Relaxed surfaces of RuPAs (P21/c)

Miller indices refer to the conventional cell with roughly a = 6.0 Å, b = 6.0 Å, c = 6.0 Å, beta = 122.0°. A slab's termination, or an adsorbate's site, needn't be the most stable one. Unless it was free, the lattice is the bulk crystal's, which may come from another functional.

A (100) slab (8 As, 8 P and 8 Ru atoms), relaxed in r2SCAN:
24
Lattice="6.0436 0 0 0 6.0513 0 0 0 22.9807" pbc="T T F"
As 4.507 3.808 7.282
As 1.486 5.268 7.282
Ru 0.705 3.037 7.758
Ru 3.727 6.039 7.758
P 5.94 0.823 7.979
P 2.918 2.202 7.979
P 0.109 3.845 9.771
P 3.131 5.232 9.771
Ru 2.347 3.057 10.156
Ru 5.369 6.02 10.156
As 1.59 0.757 10.629
As 4.612 2.269 10.629
As 1.432 3.782 12.351
As 4.454 5.295 12.351
Ru 0.675 0.032 12.825
Ru 3.696 2.994 12.825
P 2.913 0.819 13.21
P 5.935 2.206 13.21
P 3.125 3.849 15.002
P 0.103 5.228 15.002
Ru 2.316 0.012 15.222
Ru 5.338 3.014 15.222
As 4.558 0.783 15.698
As 1.536 2.243 15.698

A (100) slab (8 As, 8 P and 8 Ru atoms), relaxed in r2SCAN:
24
Lattice="6.0436 0 0 0 6.0513 0 0 0 23.03" pbc="T T F"
P 0.049 3.869 7.37
P 3.071 5.208 7.37
Ru 2.206 3.155 7.708
Ru 5.228 5.922 7.708
As 1.455 0.796 7.911
As 4.477 2.23 7.911
As 1.424 3.802 9.85
As 4.445 5.275 9.85
Ru 0.701 0.059 10.278
Ru 3.723 2.966 10.278
P 2.893 0.802 10.667
P 5.915 2.223 10.667
P 3.003 3.828 12.363
P 6.024 5.249 12.363
Ru 5.194 3.085 12.752
Ru 2.172 5.992 12.752
As 4.472 0.777 13.18
As 1.45 2.249 13.18
As 4.44 3.821 15.119
As 1.419 5.255 15.119
Ru 3.689 0.129 15.322
Ru 0.668 2.896 15.322
P 5.846 0.843 15.66
P 2.824 2.183 15.66

A (001) slab (8 As, 8 P and 8 Ru atoms), relaxed in r2SCAN:
24
Lattice="6.0513 0 0 0 6.0449 0 0 0 23.0877" pbc="T T F"
As 0.777 1.537 7.345
P 2.176 4.598 7.392
Ru 2.982 0.655 7.762
Ru 0.097 3.827 7.783
As 3.801 2.988 7.91
P 5.213 5.98 8.059
P 0.827 3.118 9.802
As 2.26 6.043 9.906
Ru 2.998 2.374 10.252
Ru 5.995 5.273 10.269
As 5.301 1.567 10.633
P 3.84 4.491 10.739
P 2.211 1.554 12.348
As 0.75 4.478 12.455
Ru 0.057 0.772 12.819
Ru 3.054 3.67 12.836
As 3.791 0.002 13.182
P 5.224 2.927 13.286
P 0.839 0.065 15.029
As 2.25 3.057 15.178
Ru 5.954 2.218 15.304
Ru 3.07 5.39 15.326
P 3.875 1.447 15.695
As 5.274 4.508 15.743

A (010) slab (8 As, 8 P and 8 Ru atoms), relaxed in r2SCAN:
24
Lattice="5.8949 0 0 2.9462 5.2769 0 0 0 25.1251" pbc="T T F"
As 2.915 3.44 7.188
P 5.935 3.61 7.222
Ru 4.39 0 8.144
Ru 4.447 5.161 8.175
P 2.932 1.721 8.828
As 5.915 1.819 8.761
P 4.399 4.333 10.223
As 7.391 4.464 10.311
Ru 2.972 2.6 11.031
Ru 5.865 2.697 11.095
As 1.454 0.841 11.794
P 4.432 0.974 11.868
As 2.927 3.48 13.332
P 5.905 3.613 13.257
Ru 4.392 0.058 14.03
Ru 4.445 5.238 14.094
As 5.918 1.825 14.814
P 2.926 1.694 14.903
P 4.405 4.36 16.297
As 7.388 4.458 16.364
Ru 2.974 2.522 16.95
Ru 5.864 2.639 16.981
As 1.441 0.801 17.937
P 4.462 0.972 17.903

A (11-1) slab (12 As, 12 P and 12 Ru atoms), relaxed in r2SCAN:
36
Lattice="5.8949 0 0 2.9462 8.0289 0 0 0 26.1083" pbc="T T F"
As 2.899 1.836 7.662
P 5.947 1.849 7.911
As 4.413 5.697 8.189
P 7.381 5.729 8.459
Ru 4.45 3.325 9.032
Ru 1.458 3.47 9.106
Ru 2.924 7.519 9.149
Ru 5.921 7.504 9.054
P 4.398 1.128 9.906
As 1.507 1.164 10.077
P 5.866 3.936 10.843
As 2.988 4.052 10.899
As 5.866 6.308 11.17
P 2.974 6.433 11.215
As 4.405 1.155 12.248
P 1.481 1.188 12.423
Ru 5.922 2.921 12.993
Ru 7.403 6.871 13.024
Ru 2.916 2.923 13.115
Ru 4.382 7.002 13.084
P 7.357 4.656 13.685
As 4.434 4.689 13.861
P 2.916 7.44 14.893
As 5.919 7.565 14.938
As 5.85 1.792 15.209
P 2.973 1.907 15.265
As 7.331 4.679 16.031
P 4.44 4.715 16.202
Ru 1.486 2.374 17.002
Ru 2.966 6.354 16.959
Ru 4.389 2.519 17.076
Ru 5.864 6.369 17.054
P 1.458 0.115 17.65
As 4.426 0.147 17.919
P 2.892 3.994 18.197
As 5.939 4.007 18.446
